Relaxed structures from a DFT study of interstitial H in amorphous In-Ga-Zn oxide (In:Ga:Zn = 2:1:2)

They can include metastable forms and reference structures, such as a clean host or a free molecule. Learned potentials proposed many of the starting structures, and made any amorphous part.

A periodic cell (Ga14HIn28O91Zn28, charge +1), relaxed in r2SCAN:
162
Lattice="12.712 0 0 0 12.712 0 0 0 12.712" pbc="T T T"
In 6.516 3.421 0.021
Ga 1.805 4.349 0.025
O 2.514 2.62 0.102
In 8.997 5.496 0.31
In 0.558 11.943 0.301
O 8.314 7.605 0.407
O 7.908 1.966 0.548
O 10.004 3.533 0.743
O 0.376 5.585 0.712
O 10.245 0.498 0.784
Zn 11.865 3.869 0.8
Zn 3.736 6.325 0.755
In 1.422 8.887 0.81
O 7.4 11.793 0.968
O 5.186 2.079 1.06
O 9.995 9.855 1.091
Zn 5.926 8.403 1.249
O 5.519 6.52 1.333
Zn 3.734 11.242 1.44
H 10.875 9.966 1.523
Ga 9.636 8.104 1.634
Zn 6.426 0.631 1.712
O 0.18 0.718 1.711
O 7.42 4.55 1.721
O 2.772 4.846 1.656
O 10.381 6.445 1.658
O 1.832 10.852 1.754
Zn 3.757 3.144 1.963
O 4.442 9.508 2.043
In 8.731 2.956 2.4
Zn 8.17 10.72 2.364
O 1.715 7.58 2.452
O 12.627 3.527 2.587
In 11.111 0.231 2.664
O 6.966 9.28 2.736
O 4.944 12.158 2.72
Ga 0.999 2.012 2.772
In 1.068 5.417 2.812
Ga 6.149 5.585 2.77
O 12.188 9.529 2.819
O 2.762 1.848 2.951
O 9.596 11.607 3.211
O 7.258 1.635 3.316
O 5.125 4.037 3.335
In 3.433 8.388 3.506
O 9.659 8.394 3.524
Ga 5.65 10.569 3.473
Zn 1.181 10.801 3.585
O 9.67 4.392 3.71
Zn 10.488 6.246 3.651
Ga 0.267 8.157 3.749
O 9.984 1.619 3.751
Zn 3.649 0.413 3.932
O 12.385 6.457 3.947
O 4.591 6.753 3.998
O 7.225 6.331 4.139
Ga 5.939 2.598 4.249
Zn 7.865 8.277 4.198
O 12.197 11.835 4.205
In 10.759 10.184 4.39
O 0.293 1.797 4.528
O 2.036 4.624 4.486
O 7.043 11.336 4.527
In 8.45 0.222 4.583
In 11.142 3.153 4.62
Zn 3.837 5.026 4.585
O 1.716 9.049 4.604
O 4.585 9.719 4.697
O 2.236 12.071 4.747
O 4.838 1.423 5.069
Ga 0.68 0.142 5.268
In 8.346 4.963 5.404
O 6.83 3.499 5.559
O 11.965 8.769 5.614
Zn 1.457 3.352 5.662
O 10.09 6.231 5.743
In 5.785 7.077 5.767
O 9.597 11.3 5.855
O 7.299 8.665 6.03
O 9.559 3.436 6.298
O 12.266 3.703 6.266
O 4.543 5.339 6.382
O 7.696 0.597 6.537
Zn 1.099 8.708 6.453
Zn 5.708 0.653 6.598
Ga 10.94 7.62 6.61
In 3.976 10.117 6.587
In 7.513 10.778 6.567
O 12.66 12.697 6.93
O 1.777 2.176 7.106
O 7.302 5.916 7.077
O 4.599 8.163 7.093
Zn 10.671 12.281 7.067
O 5.469 11.454 7.206
In 5.809 3.954 7.322
Zn 8.665 2.1 7.431
In 10.739 4.724 7.441
O 2.08 10.144 7.359
O 9.723 8.619 7.527
O 1.67 7.329 7.65
Zn 8.016 7.671 7.65
In 12.485 2.115 7.83
O 4.874 2.049 7.903
O 10.445 1.335 7.994
In 3.686 6.516 7.995
O 11.568 6.621 8.056
Ga 3.084 1.63 8.256
In 0.969 11.664 8.506
O 2.915 12.543 8.537
O 7.379 3.067 8.611
O 8.181 10.593 8.553
O 2.59 4.891 8.742
In 0.699 5.758 8.717
O 10.972 11.373 8.781
O 12.23 3.951 8.93
Ga 9.9 9.892 8.858
O 5.431 5.119 9.116
Zn 2.205 8.979 9.065
Zn 4.663 11.728 9.063
O 9.63 5.019 9.191
Zn 6.202 1.831 9.542
In 7.566 5.106 9.53
O 0.499 9.86 9.478
O 0.17 0.813 9.56
O 8.05 7.276 9.639
Zn 10.238 6.923 9.746
O 3.457 7.623 9.788
Zn 7.717 11.878 9.905
O 6.008 0.001 10.018
In 10.804 0.435 9.967
O 2.883 2.276 10.002
O 3.768 10.247 9.954
In 3.919 4.115 10.179
O 10.49 8.877 10.32
Zn 11.008 4.102 10.507
O 0.486 6.571 10.625
O 8.983 0.286 10.968
O 10.687 2.288 11.035
In 1.109 1.943 11.077
O 5.317 2.735 11.105
Zn 2.28 6.865 11.089
Zn 4.33 8.734 11.11
Ga 12.195 9.69 11.053
Zn 2.848 11.255 11.238
In 7.843 8.475 11.287
O 8.028 10.507 11.362
O 10.611 5.844 11.529
O 7.621 4.774 11.599
O 2.002 0.2 11.822
O 3.144 5.221 11.757
O 11.54 11.381 11.761
O 0.242 3.616 11.855
O 1.289 10.265 11.938
In 4.005 1.298 12.125
O 5.928 9.031 12.079
Ga 12.161 6.611 12.173
Zn 6.224 11.046 12.28
Ga 9.546 1.857 12.397
O 4.448 11.918 12.437
O 12.275 8.409 12.53
In 9.438 11.557 12.505
O 3.041 7.926 12.567

A periodic cell (Ga14HIn28O91Zn28, charge +1), relaxed in HSE06:
162
Lattice="12.712 0 0 0 12.712 0 0 0 12.712" pbc="T T T"
In 6.535 3.397 0.016
Ga 1.81 4.337 0.023
O 2.522 2.614 0.093
In 9.016 5.483 0.302
In 0.573 11.927 0.299
O 8.328 7.581 0.393
O 7.922 1.962 0.55
O 10.009 3.521 0.749
O 0.391 5.58 0.688
O 10.246 0.474 0.777
Zn 11.873 3.862 0.782
Zn 3.746 6.308 0.752
In 1.467 8.877 0.781
O 7.404 11.804 0.958
O 5.197 2.097 1.077
O 9.982 9.841 1.105
Zn 5.874 8.416 1.273
O 5.512 6.525 1.374
Zn 3.73 11.239 1.459
O 2.771 4.843 1.649
Ga 9.618 8.087 1.644
H 10.854 9.944 1.552
Zn 6.427 0.628 1.732
O 0.167 0.672 1.729
O 7.425 4.533 1.711
O 10.352 6.43 1.674
O 1.817 10.835 1.743
Zn 3.756 3.152 1.993
O 4.4 9.498 2.059
Zn 8.179 10.706 2.322
In 8.733 2.951 2.396
O 1.711 7.596 2.438
O 12.67 3.526 2.538
In 11.088 0.211 2.66
O 6.937 9.31 2.746
O 4.942 12.155 2.73
Ga 0.982 1.994 2.753
In 1.071 5.411 2.799
Ga 6.175 5.558 2.762
O 12.143 9.54 2.83
O 2.743 1.846 2.941
O 9.571 11.604 3.224
O 7.263 1.647 3.326
O 5.132 4.048 3.356
In 3.41 8.404 3.532
O 9.624 8.406 3.519
Ga 5.644 10.584 3.504
Zn 1.147 10.81 3.57
O 9.972 1.6 3.747
O 9.659 4.361 3.727
Zn 10.494 6.212 3.652
Ga 0.254 8.163 3.711
Zn 3.637 0.427 3.938
O 12.389 6.464 3.91
O 7.211 6.322 4.14
O 4.56 6.795 4.056
Zn 7.836 8.279 4.194
O 12.157 11.839 4.213
Ga 5.949 2.607 4.264
In 10.739 10.176 4.394
O 0.259 1.805 4.511
O 2.036 4.634 4.475
In 8.436 0.206 4.581
Zn 3.832 5.054 4.604
O 1.68 9.054 4.584
O 7.022 11.346 4.568
In 11.085 3.114 4.665
O 4.536 9.764 4.702
O 2.191 12.1 4.704
O 4.85 1.421 5.064
Ga 0.645 0.15 5.249
In 8.338 4.973 5.413
Zn 1.417 3.348 5.621
O 6.826 3.515 5.574
O 11.941 8.771 5.62
O 10.086 6.224 5.733
In 5.789 7.057 5.783
O 9.594 11.284 5.862
O 7.285 8.665 6.033
O 9.548 3.458 6.313
O 12.24 3.686 6.26
O 4.543 5.335 6.411
Zn 1.092 8.729 6.44
O 7.712 0.611 6.524
Zn 5.722 0.646 6.589
Ga 10.927 7.614 6.603
In 4.019 10.091 6.62
In 7.523 10.765 6.573
O 12.672 12.7 6.929
O 1.774 2.201 7.097
O 7.294 5.927 7.067
O 4.627 8.152 7.109
Zn 10.682 12.272 7.066
O 5.483 11.447 7.215
In 5.82 3.962 7.339
O 2.111 10.152 7.344
Zn 8.659 2.108 7.431
In 10.739 4.731 7.444
O 1.669 7.336 7.63
O 9.722 8.582 7.562
Zn 7.992 7.68 7.675
In 12.5 2.127 7.829
O 4.881 2.058 7.897
O 10.463 1.352 7.969
In 3.668 6.531 7.985
O 11.582 6.607 8.027
Ga 3.088 1.653 8.235
O 8.181 10.565 8.549
In 1.005 11.688 8.484
O 2.925 12.571 8.535
O 7.383 3.071 8.625
In 0.702 5.77 8.702
O 2.596 4.931 8.77
O 10.938 11.391 8.793
O 12.229 3.966 8.91
Ga 9.907 9.886 8.863
O 5.454 5.094 9.14
Zn 2.211 9.003 9.054
Zn 4.678 11.748 9.062
O 9.627 5.046 9.182
O 0.523 9.916 9.471
O 0.166 0.831 9.554
Zn 6.189 1.835 9.551
In 7.575 5.097 9.554
Zn 10.24 6.938 9.744
O 8.029 7.275 9.672
O 3.46 7.644 9.767
In 10.797 0.477 9.927
Zn 7.738 11.852 9.909
O 2.876 2.307 9.969
O 3.784 10.27 9.955
O 6.042 12.707 10.013
In 3.928 4.112 10.177
O 10.544 8.878 10.301
Zn 11.012 4.107 10.493
O 0.512 6.57 10.604
O 9.02 0.254 10.961
O 10.649 2.3 11.02
Ga 12.227 9.693 11.046
In 1.139 1.941 11.059
O 5.305 2.72 11.125
Zn 2.318 6.832 11.062
Zn 4.327 8.748 11.101
Zn 2.862 11.274 11.241
In 7.805 8.462 11.312
O 8.054 10.48 11.371
O 10.633 5.843 11.533
O 7.634 4.755 11.611
O 1.995 0.21 11.827
O 0.259 3.591 11.845
O 3.158 5.198 11.758
O 11.572 11.345 11.803
O 1.326 10.261 11.932
Ga 12.193 6.609 12.146
O 5.919 9.046 12.096
In 4.01 1.306 12.173
Zn 6.233 11.062 12.286
Ga 9.556 1.839 12.404
O 3.062 7.904 12.548
O 12.325 8.4 12.511
In 9.484 11.53 12.475
O 4.446 11.941 12.456

A periodic cell (Ga14HIn28O91Zn28, charge +1), relaxed in r2SCAN:
162
Lattice="12.712 0 0 0 12.712 0 0 0 12.712" pbc="T T T"
In 6.509 3.424 0.008
Ga 1.787 4.301 0.013
O 2.445 2.557 0.123
In 9.017 5.485 0.314
In 0.583 11.902 0.31
O 8.266 7.518 0.393
O 7.891 1.963 0.542
O 9.997 3.515 0.739
O 0.375 5.53 0.712
Zn 3.798 6.201 0.677
O 10.215 0.435 0.754
Zn 11.856 3.83 0.785
In 1.784 8.88 0.82
O 7.298 11.824 0.959
O 5.166 2.096 1.062
O 9.731 9.9 1.12
Zn 5.729 8.457 1.264
O 5.515 6.535 1.356
Zn 3.734 11.236 1.476
O 2.776 4.806 1.633
Ga 9.586 8.166 1.572
O 0.13 0.693 1.701
Zn 6.439 0.668 1.678
O 7.42 4.537 1.716
O 10.388 6.523 1.651
O 3.996 9.31 1.78
O 1.78 10.895 1.803
H 11.894 9.171 1.871
Zn 3.744 3.124 1.991
Zn 8.2 10.647 2.172
In 8.735 2.943 2.391
O 1.693 7.534 2.485
In 11.057 0.152 2.63
O 12.61 3.501 2.587
O 4.898 12.158 2.744
Ga 0.961 1.968 2.756
In 1.068 5.38 2.794
Ga 6.172 5.577 2.756
O 6.761 9.397 2.757
O 12.121 9.382 2.795
O 2.727 1.836 2.965
O 7.253 1.64 3.319
O 5.128 4.043 3.335
O 9.487 11.618 3.253
In 3.427 8.358 3.547
O 9.568 8.422 3.519
Zn 10.454 6.273 3.621
Ga 5.716 10.747 3.625
O 9.997 1.609 3.727
O 9.664 4.398 3.69
Zn 1.305 10.82 3.65
Ga 0.291 8.066 3.792
Zn 3.62 0.442 3.973
O 12.365 6.387 3.955
O 4.599 6.763 4.033
O 7.226 6.348 4.123
Zn 7.763 8.325 4.148
Ga 5.944 2.606 4.25
O 12.203 11.707 4.157
In 10.633 10.167 4.38
O 0.253 1.752 4.514
O 2.046 4.61 4.474
In 8.452 0.256 4.613
In 11.15 3.16 4.583
Zn 3.844 5.024 4.577
O 1.675 9.063 4.596
O 4.454 9.867 4.599
O 6.998 11.441 4.71
O 2.235 12.098 4.833
O 4.848 1.43 5.08
Ga 0.612 0.102 5.253
In 8.35 4.973 5.385
O 11.932 8.754 5.535
Zn 1.454 3.337 5.644
O 6.83 3.518 5.556
O 10.072 6.244 5.72
In 5.81 7.046 5.793
O 9.585 11.3 5.887
O 7.277 8.683 6.03
O 12.263 3.698 6.244
O 9.556 3.449 6.287
O 4.543 5.314 6.382
Zn 1.05 8.734 6.461
Zn 5.732 0.643 6.598
O 7.713 0.637 6.576
Ga 10.919 7.624 6.587
In 3.94 10.159 6.553
In 7.536 10.773 6.644
O 12.631 12.687 6.924
O 4.507 8.171 6.968
O 1.776 2.175 7.097
O 7.311 5.936 7.068
Zn 10.657 12.278 7.085
O 5.457 11.445 7.219
In 5.816 3.938 7.327
O 2.046 10.149 7.349
Zn 8.671 2.13 7.445
In 10.727 4.727 7.436
O 9.737 8.654 7.519
O 1.614 7.307 7.59
Zn 8.041 7.683 7.656
In 12.484 2.124 7.806
O 4.869 2.038 7.91
In 3.618 6.517 7.908
O 10.444 1.348 7.982
O 11.542 6.63 8.034
Ga 3.075 1.602 8.244
In 0.929 11.66 8.523
O 2.897 12.519 8.535
O 7.38 3.071 8.626
O 8.233 10.595 8.593
O 2.557 4.91 8.741
In 0.658 5.77 8.711
O 11.014 11.374 8.793
O 12.211 3.956 8.915
Ga 9.954 9.879 8.901
O 5.44 5.108 9.105
Zn 2.234 9.005 9.059
Zn 4.663 11.727 9.058
O 9.635 5.033 9.204
O 0.156 0.823 9.536
Zn 6.204 1.823 9.546
In 7.569 5.114 9.54
O 0.538 9.85 9.516
O 8.05 7.292 9.646
O 3.457 7.603 9.704
Zn 10.248 6.92 9.786
In 10.795 0.466 9.939
O 3.797 10.225 9.93
Zn 7.709 11.865 9.934
O 2.869 2.259 9.987
O 6.006 12.706 10.023
In 3.924 4.08 10.118
O 10.566 8.857 10.345
Zn 11.027 4.106 10.529
O 0.455 6.607 10.624
O 9.015 0.233 10.979
O 10.639 2.292 11.026
Zn 2.293 6.756 10.979
Zn 4.346 8.679 11.048
In 1.098 1.917 11.069
O 5.304 2.715 11.104
Ga 12.294 9.629 11.12
Zn 2.892 11.255 11.216
In 7.79 8.453 11.33
O 8.001 10.482 11.348
O 7.625 4.766 11.599
O 10.644 5.854 11.559
O 3.133 5.124 11.719
O 1.98 0.17 11.786
O 0.216 3.596 11.82
O 11.627 11.317 11.774
O 1.414 10.215 11.972
In 3.982 1.296 12.133
O 5.883 9.045 12.093
Ga 12.188 6.641 12.227
Zn 6.207 11.062 12.267
Ga 9.516 1.792 12.384
O 3.113 7.751 12.427
In 9.538 11.433 12.444
O 4.417 11.925 12.457
O 12.391 8.42 12.659

A periodic cell (Ga14HIn28O91Zn28, charge +1), relaxed in HSE06:
162
Lattice="12.712 0 0 0 12.712 0 0 0 12.712" pbc="T T T"
In 6.527 3.399 0.007
Ga 1.79 4.292 0.008
O 2.448 2.554 0.105
In 9.031 5.477 0.31
In 0.605 11.892 0.312
O 8.272 7.501 0.38
O 7.903 1.955 0.546
O 10.214 0.403 0.746
O 9.997 3.506 0.745
O 0.385 5.523 0.691
Zn 3.797 6.197 0.678
Zn 11.86 3.823 0.772
In 1.792 8.866 0.808
O 7.253 11.83 0.986
O 5.171 2.12 1.083
O 9.714 9.883 1.106
Zn 5.714 8.458 1.278
O 5.498 6.537 1.398
Zn 3.729 11.229 1.493
O 2.771 4.802 1.624
Ga 9.563 8.158 1.585
O 0.12 0.657 1.716
Zn 6.414 0.669 1.715
O 7.42 4.522 1.71
O 10.352 6.514 1.669
O 3.981 9.301 1.787
O 1.771 10.876 1.797
H 11.878 9.178 1.874
Zn 3.744 3.139 2.03
Zn 8.197 10.654 2.15
In 8.733 2.94 2.384
O 1.693 7.537 2.475
In 11.039 0.141 2.623
O 12.634 3.499 2.556
Ga 0.943 1.957 2.743
In 1.071 5.371 2.782
Ga 6.191 5.555 2.754
O 6.751 9.406 2.764
O 12.104 9.375 2.795
O 4.88 12.151 2.767
O 2.706 1.832 2.951
O 7.256 1.657 3.333
O 9.479 11.614 3.257
O 5.132 4.054 3.362
O 9.544 8.448 3.515
Zn 10.464 6.237 3.62
In 3.412 8.369 3.552
Ga 5.711 10.745 3.638
Zn 1.282 10.823 3.642
O 9.986 1.594 3.72
O 9.649 4.37 3.704
Ga 0.288 8.062 3.773
O 12.374 6.385 3.929
Zn 3.605 0.457 3.983
O 7.21 6.34 4.128
O 4.57 6.798 4.09
Zn 7.746 8.324 4.151
O 12.173 11.704 4.154
Ga 5.952 2.619 4.272
In 10.62 10.162 4.378
O 0.22 1.755 4.5
O 2.052 4.603 4.454
In 8.441 0.241 4.603
In 11.102 3.13 4.612
Zn 3.84 5.051 4.606
O 1.658 9.061 4.58
O 4.434 9.877 4.602
O 6.99 11.438 4.723
O 2.195 12.121 4.803
O 4.856 1.432 5.075
Ga 0.578 0.105 5.235
In 8.342 4.984 5.393
O 11.92 8.751 5.532
Zn 1.416 3.333 5.609
O 6.824 3.537 5.578
O 10.069 6.241 5.706
In 5.81 7.038 5.81
O 9.583 11.286 5.886
O 7.267 8.684 6.037
O 12.238 3.682 6.235
O 9.547 3.471 6.295
O 4.542 5.319 6.419
Zn 1.058 8.745 6.452
Zn 5.743 0.641 6.589
O 7.726 0.648 6.551
Ga 10.912 7.619 6.577
In 3.98 10.13 6.565
In 7.545 10.761 6.641
O 12.638 12.686 6.92
O 4.538 8.168 6.997
O 1.771 2.199 7.092
O 7.305 5.949 7.061
Zn 10.662 12.271 7.083
O 5.467 11.439 7.213
O 2.082 10.151 7.339
Zn 8.663 2.139 7.435
In 5.827 3.953 7.35
In 10.725 4.732 7.437
O 1.603 7.274 7.532
O 9.74 8.627 7.54
Zn 8.026 7.689 7.68
In 12.493 2.136 7.802
O 4.875 2.05 7.903
In 3.586 6.541 7.894
O 10.457 1.363 7.956
O 11.546 6.616 8.01
Ga 3.078 1.626 8.225
In 0.96 11.691 8.501
O 2.904 12.547 8.53
O 7.386 3.071 8.637
O 8.231 10.572 8.584
In 0.658 5.777 8.693
O 2.567 4.957 8.786
O 10.983 11.393 8.804
O 12.209 3.967 8.894
Ga 9.96 9.877 8.897
Zn 4.676 11.745 9.048
O 5.473 5.077 9.142
Zn 2.267 9.068 9.07
O 9.633 5.049 9.197
O 0.15 0.841 9.527
O 0.566 9.909 9.511
Zn 6.188 1.828 9.554
In 7.584 5.101 9.569
O 8.041 7.289 9.677
O 3.447 7.634 9.683
Zn 10.25 6.931 9.786
In 10.785 0.508 9.901
O 3.817 10.253 9.943
Zn 7.73 11.842 9.94
O 2.861 2.292 9.954
O 6.038 12.7 10.006
In 3.934 4.08 10.125
O 10.611 8.864 10.324
Zn 11.03 4.106 10.518
O 0.478 6.6 10.6
O 9.055 0.199 10.977
In 1.125 1.919 11.049
O 10.601 2.3 11.014
Zn 2.325 6.73 10.953
O 5.292 2.699 11.127
Zn 4.338 8.689 11.052
Ga 12.328 9.631 11.111
Zn 2.906 11.273 11.234
In 7.767 8.45 11.346
O 8.021 10.467 11.365
O 7.637 4.746 11.615
O 10.66 5.853 11.561
O 3.144 5.11 11.723
O 1.97 0.181 11.787
O 0.225 3.573 11.813
O 11.665 11.283 11.811
O 1.446 10.209 11.974
O 5.88 9.052 12.102
In 3.985 1.307 12.184
Ga 12.218 6.633 12.196
Zn 6.21 11.07 12.279
Ga 9.52 1.764 12.388
O 3.116 7.741 12.416
In 9.598 11.396 12.413
O 4.411 11.952 12.477
O 12.43 8.406 12.632

A periodic cell (Ga14HIn28O91Zn28, charge -1), relaxed in r2SCAN:
162
Lattice="12.712 0 0 0 12.712 0 0 0 12.712" pbc="T T T"
In 6.507 3.406 0.023
O 2.463 2.614 0.052
O 8.04 7.512 0.323
In 8.947 5.637 0.36
O 7.907 1.942 0.568
O 9.99 3.579 0.728
Zn 11.867 3.825 0.683
O 0.346 5.598 0.708
O 10.308 0.494 0.756
Zn 3.627 6.42 0.809
In 1.214 8.884 0.98
O 9.805 9.892 0.996
O 7.407 11.74 1.02
O 5.172 2.051 1.057
Zn 6.281 8.22 1.196
O 5.44 6.437 1.304
Zn 3.868 11.072 1.443
O 2.759 4.803 1.618
O 10.44 6.635 1.613
Zn 6.409 0.571 1.731
O 7.406 4.541 1.732
Ga 10.656 8.468 1.702
O 0.305 0.308 1.965
Zn 3.73 3.118 1.963
O 4.824 9.422 1.96
O 2.295 10.257 2.195
Zn 8.38 10.457 2.195
In 8.729 2.946 2.372
O 12.661 3.388 2.449
O 1.779 7.398 2.515
O 12.263 9.085 2.54
In 11.089 0.081 2.672
Ga 0.987 1.868 2.736
O 4.992 12.103 2.736
In 1.052 5.314 2.786
Ga 6.1 5.57 2.76
O 2.758 1.752 2.897
O 7.132 9.208 2.867
O 7.242 1.641 3.317
O 5.085 4.025 3.34
In 3.463 8.494 3.299
O 9.567 11.55 3.293
Ga 5.785 10.483 3.433
Zn 10.481 6.257 3.578
O 9.899 8.436 3.647
O 9.981 1.557 3.709
O 9.686 4.39 3.673
Zn 1.34 10.76 3.729
Ga 0.355 7.999 3.831
Zn 3.692 0.349 3.897
O 4.57 6.795 3.947
O 12.382 6.318 3.995
O 7.221 6.316 4.109
Ga 5.91 2.591 4.245
Zn 8.065 8.168 4.187
O 12.276 11.57 4.245
O 2.057 4.515 4.43
O 0.24 1.695 4.489
In 8.383 0.19 4.57
In 11.095 3.091 4.598
Zn 3.805 5.101 4.568
O 4.568 9.731 4.627
In 10.691 10.172 4.579
O 6.948 11.374 4.639
O 1.741 8.953 4.661
O 2.298 12.07 4.883
O 4.809 1.414 5.061
Ga 0.664 0.077 5.282
In 8.312 4.954 5.372
O 6.795 3.503 5.55
Zn 1.432 3.297 5.618
O 12.003 8.717 5.607
O 10.051 6.215 5.731
In 5.731 7.182 5.696
O 9.533 11.326 5.925
O 7.318 8.634 6
O 12.238 3.66 6.212
O 9.531 3.421 6.259
O 4.514 5.42 6.366
O 7.657 0.64 6.534
Zn 1.096 8.694 6.495
In 3.867 10.197 6.473
Zn 5.673 0.649 6.603
Ga 10.92 7.596 6.58
In 7.419 10.748 6.59
O 12.605 12.693 6.917
O 7.261 5.902 7.034
O 1.731 2.158 7.068
O 4.543 8.245 7.063
Zn 10.613 12.338 7.083
O 5.381 11.453 7.227
In 5.791 4.031 7.302
Zn 8.613 2.121 7.427
In 10.725 4.719 7.391
O 2.014 10.169 7.391
O 9.712 8.642 7.458
Zn 8.006 7.636 7.611
O 1.65 7.37 7.729
In 12.451 2.111 7.816
O 4.84 2.109 7.861
O 10.398 1.362 8.006
In 3.687 6.579 8.005
O 11.559 6.615 8.022
Ga 3.061 1.657 8.214
O 8.142 10.616 8.545
In 0.929 11.696 8.545
O 2.875 12.57 8.463
O 7.337 3.099 8.603
O 2.579 4.943 8.721
In 0.68 5.769 8.748
O 10.974 11.357 8.728
Ga 9.858 9.909 8.807
O 12.197 3.97 8.882
O 9.604 5.027 9.129
O 5.41 5.152 9.123
Zn 2.214 9.018 9.099
Zn 4.544 11.717 9.101
O 0.124 0.818 9.511
Zn 6.131 1.87 9.512
In 7.549 5.102 9.559
O 8.045 7.272 9.579
Zn 10.196 6.918 9.714
O 0.58 9.947 9.691
O 3.453 7.632 9.825
O 2.812 2.361 9.911
Zn 7.621 11.896 9.916
O 5.922 0.04 9.955
In 10.756 0.418 9.978
O 3.644 10.269 10.047
In 3.886 4.148 10.179
O 10.453 8.867 10.251
Zn 10.941 4.126 10.464
O 0.42 6.68 10.614
O 8.915 0.307 10.972
In 1.095 1.976 11.043
O 10.55 2.338 10.954
O 5.259 2.736 11.111
Zn 2.221 6.918 11.109
Ga 12.061 9.702 11.081
Zn 4.287 8.737 11.165
In 7.838 8.47 11.258
O 7.949 10.516 11.303
Zn 2.727 11.124 11.445
O 10.548 5.856 11.499
O 11.343 11.409 11.529
O 7.661 4.701 11.6
O 2.121 0.204 11.697
O 0.245 3.755 11.72
O 3.107 5.28 11.738
O 5.903 8.996 12.031
In 3.984 1.24 12.138
H 12.405 1.266 12.179
Ga 12.102 6.577 12.16
O 1.058 10.463 12.318
Ga 9.524 1.866 12.382
Zn 6.215 10.941 12.37
In 9.359 11.544 12.495
O 4.468 11.854 12.486
O 2.859 8.003 12.613
O 12.081 8.396 12.563
Ga 1.796 4.361 12.702
In 0.231 12.332 12.689

A periodic cell (Ga14HIn28O91Zn28, charge -1), relaxed in HSE06:
162
Lattice="12.712 0 0 0 12.712 0 0 0 12.712" pbc="T T T"
O 2.467 2.621 0.038
In 6.52 3.382 0.015
O 8.008 7.48 0.302
In 8.951 5.635 0.355
O 7.916 1.939 0.562
O 9.988 3.572 0.732
Zn 11.866 3.83 0.667
O 0.351 5.61 0.683
O 10.297 0.468 0.754
Zn 3.62 6.424 0.814
In 1.218 8.89 0.96
O 9.789 9.872 1.006
O 7.413 11.75 1.009
O 5.18 2.068 1.07
Zn 6.263 8.222 1.215
O 5.421 6.449 1.356
Zn 3.866 11.066 1.468
O 2.759 4.805 1.607
Zn 6.405 0.566 1.748
O 7.406 4.524 1.721
O 10.377 6.643 1.657
Ga 10.594 8.467 1.794
O 0.272 0.321 1.943
Zn 3.728 3.131 1.988
O 4.808 9.417 1.994
O 2.278 10.25 2.191
Zn 8.37 10.484 2.199
In 8.728 2.938 2.359
O 0.013 3.404 2.38
O 1.792 7.4 2.5
O 12.255 9.054 2.504
In 11.072 0.074 2.662
Ga 0.975 1.868 2.712
O 4.995 12.103 2.749
In 1.063 5.31 2.771
Ga 6.123 5.542 2.754
O 2.744 1.751 2.882
O 7.122 9.227 2.868
O 7.249 1.651 3.323
In 3.451 8.498 3.322
O 9.56 11.558 3.31
O 5.091 4.032 3.36
Ga 5.769 10.483 3.453
Zn 10.498 6.188 3.586
O 9.967 1.536 3.71
O 9.671 4.341 3.695
O 9.881 8.487 3.676
Zn 1.347 10.763 3.736
Ga 0.358 7.994 3.793
Zn 3.684 0.366 3.902
O 12.395 6.318 3.969
O 4.545 6.829 4.012
O 7.219 6.305 4.104
Zn 8.042 8.175 4.186
O 12.253 11.574 4.228
Ga 5.921 2.598 4.259
O 2.056 4.522 4.424
O 0.196 1.71 4.461
In 8.37 0.183 4.571
Zn 3.799 5.121 4.591
O 1.714 8.948 4.645
O 4.518 9.779 4.633
In 10.685 10.193 4.608
In 11.019 3.041 4.669
O 6.949 11.367 4.653
O 2.25 12.119 4.844
O 4.827 1.413 5.057
Ga 0.624 0.094 5.256
In 8.303 4.959 5.381
Zn 1.384 3.297 5.586
O 6.79 3.519 5.563
O 11.986 8.727 5.612
O 10.049 6.203 5.707
In 5.748 7.142 5.717
O 9.532 11.329 5.941
O 7.303 8.633 6.002
O 12.205 3.638 6.218
O 9.513 3.438 6.291
O 4.515 5.406 6.396
O 7.67 0.656 6.52
Zn 1.091 8.711 6.483
In 3.927 10.148 6.52
Zn 5.685 0.642 6.599
Ga 10.912 7.586 6.559
In 7.429 10.734 6.589
O 12.612 12.687 6.91
O 7.251 5.917 7.017
O 1.719 2.175 7.056
O 4.587 8.221 7.084
Zn 10.617 12.34 7.105
O 5.404 11.441 7.231
In 5.797 4.029 7.32
In 10.721 4.721 7.405
O 2.055 10.171 7.375
Zn 8.613 2.117 7.452
O 9.708 8.611 7.465
Zn 7.987 7.644 7.629
O 1.656 7.371 7.704
In 12.46 2.115 7.83
O 4.843 2.115 7.856
O 10.416 1.37 8.016
In 3.675 6.587 8
O 11.571 6.596 7.981
Ga 3.058 1.683 8.192
O 8.138 10.582 8.534
In 0.977 11.72 8.516
O 2.895 12.597 8.454
O 7.338 3.102 8.619
O 2.587 4.971 8.734
In 0.686 5.772 8.715
O 10.941 11.361 8.745
Ga 9.858 9.895 8.797
O 12.196 3.979 8.868
O 9.6 5.046 9.134
O 5.429 5.125 9.145
Zn 2.224 9.039 9.091
Zn 4.561 11.736 9.102
O 0.138 0.819 9.502
Zn 6.111 1.876 9.524
In 7.555 5.09 9.585
O 8.024 7.266 9.6
Zn 10.191 6.924 9.722
O 0.605 9.999 9.673
O 3.454 7.649 9.808
O 5.963 0.033 9.937
O 2.789 2.4 9.873
Zn 7.65 11.873 9.914
In 10.782 0.415 9.987
O 3.659 10.288 10.047
In 3.886 4.148 10.181
O 10.496 8.86 10.215
Zn 10.957 4.122 10.466
O 0.446 6.648 10.576
O 8.95 0.274 10.974
In 1.117 1.978 11.036
O 10.537 2.332 10.953
Ga 12.08 9.706 11.048
O 5.24 2.722 11.129
Zn 2.243 6.896 11.089
Zn 4.266 8.749 11.173
In 7.783 8.456 11.267
O 7.961 10.489 11.304
Zn 2.748 11.152 11.445
O 10.565 5.858 11.512
O 11.362 11.393 11.539
O 7.661 4.689 11.612
O 2.143 0.232 11.691
O 0.252 3.739 11.713
O 3.114 5.267 11.737
O 5.885 9.011 12.047
H 12.395 1.24 12.136
Ga 12.136 6.589 12.119
In 3.981 1.251 12.189
O 1.101 10.492 12.324
Ga 9.531 1.839 12.383
Zn 6.22 10.954 12.374
O 12.159 8.402 12.488
In 9.381 11.509 12.483
O 4.468 11.872 12.511
O 2.856 7.997 12.596
Ga 1.793 4.36 12.699
In 0.251 12.332 12.678
